Relaxed crystal structures

Cs2IrCl6 (I4/mmm), relaxed in r2SCAN+rVV10:
{"group": "I4/mmm", "cell": {"a": 7.044, "c": 10.44}, "sites": [["Cs", "4d", 0, 0.5, 0.25], ["Ir", "2a", 0, 0, 0], ["Cl", "4e", 0, 0, 0.2266], ["Cl", "8h", 0.233, 0.233, 0]]}

Cs2AgFeCl6 (Fm-3m), relaxed in r2SCAN+rVV10:
{"group": "Fm-3m", "cell": {"a": 10.19}, "sites": [["Cs", "8c", 0.25, 0.25, 0.25], ["Fe", "4a", 0, 0, 0], ["Ag", "4b", 0.5, 0.5, 0.5], ["Cl", "24e", 0.2356, 0, 0]]}

Cs2AgMoCl6 (Fm-3m), relaxed in r2SCAN+rVV10:
{"group": "Fm-3m", "cell": {"a": 10.299}, "sites": [["Cs", "8c", 0.25, 0.25, 0.25], ["Mo", "4a", 0, 0, 0], ["Ag", "4b", 0.5, 0.5, 0.5], ["Cl", "24e", 0.2387, 0, 0]]}

Cs2HgNiCl6 (Fm-3m), relaxed in r2SCAN+rVV10:
{"group": "Fm-3m", "cell": {"a": 10.152}, "sites": [["Cs", "8c", 0.25, 0.25, 0.25], ["Ni", "4a", 0, 0, 0], ["Hg", "4b", 0.5, 0.5, 0.5], ["Cl", "24e", 0.2374, 0, 0]]}

Cs2AgCuCl6 (Fm-3m), relaxed in r2SCAN+rVV10:
{"group": "Fm-3m", "cell": {"a": 9.989}, "sites": [["Cs", "8c", 0.25, 0.25, 0.25], ["Cu", "4a", 0, 0, 0], ["Ag", "4b", 0.5, 0.5, 0.5], ["Cl", "24e", 0.2407, 0, 0]]}

Cs2HgCoCl6 (I4/mmm), relaxed in r2SCAN+rVV10:
{"group": "I4/mmm", "cell": {"a": 7.306, "c": 10.15}, "sites": [["Cs", "4d", 0, 0.5, 0.25], ["Co", "2a", 0, 0, 0], ["Hg", "2b", 0, 0, 0.5], ["Cl", "4e", 0, 0, 0.2572], ["Cl", "8h", 0.2289, 0.2289, 0]]}

Cs2AgHgCl6 (I4/mmm), relaxed in r2SCAN+rVV10:
{"group": "I4/mmm", "cell": {"a": 7.426, "c": 10.519}, "sites": [["Cs", "4d", 0, 0.5, 0.25], ["Ag", "2a", 0, 0, 0], ["Hg", "2b", 0, 0, 0.5], ["Cl", "4e", 0, 0, 0.2708], ["Cl", "8h", 0.2345, 0.2345, 0]]}

Cs2HgMnCl6 (Fm-3m), relaxed in r2SCAN+rVV10:
{"group": "Fm-3m", "cell": {"a": 10.332}, "sites": [["Cs", "8c", 0.25, 0.25, 0.25], ["Mn", "4a", 0, 0, 0], ["Hg", "4b", 0.5, 0.5, 0.5], ["Cl", "24e", 0.2417, 0, 0]]}

Cs2TlFeCl6 (Fm-3m), relaxed in r2SCAN+rVV10:
{"group": "Fm-3m", "cell": {"a": 10.698}, "sites": [["Cs", "8c", 0.25, 0.25, 0.25], ["Fe", "4a", 0, 0, 0], ["Tl", "4b", 0.5, 0.5, 0.5], ["Cl", "24e", 0.2231, 0, 0]]}

Cs2PbNiCl6 (Fm-3m), relaxed in r2SCAN+rVV10:
{"group": "Fm-3m", "cell": {"a": 10.451}, "sites": [["Cs", "8c", 0.25, 0.25, 0.25], ["Ni", "4a", 0, 0, 0], ["Pb", "4b", 0.5, 0.5, 0.5], ["Cl", "24e", 0.2301, 0, 0]]}
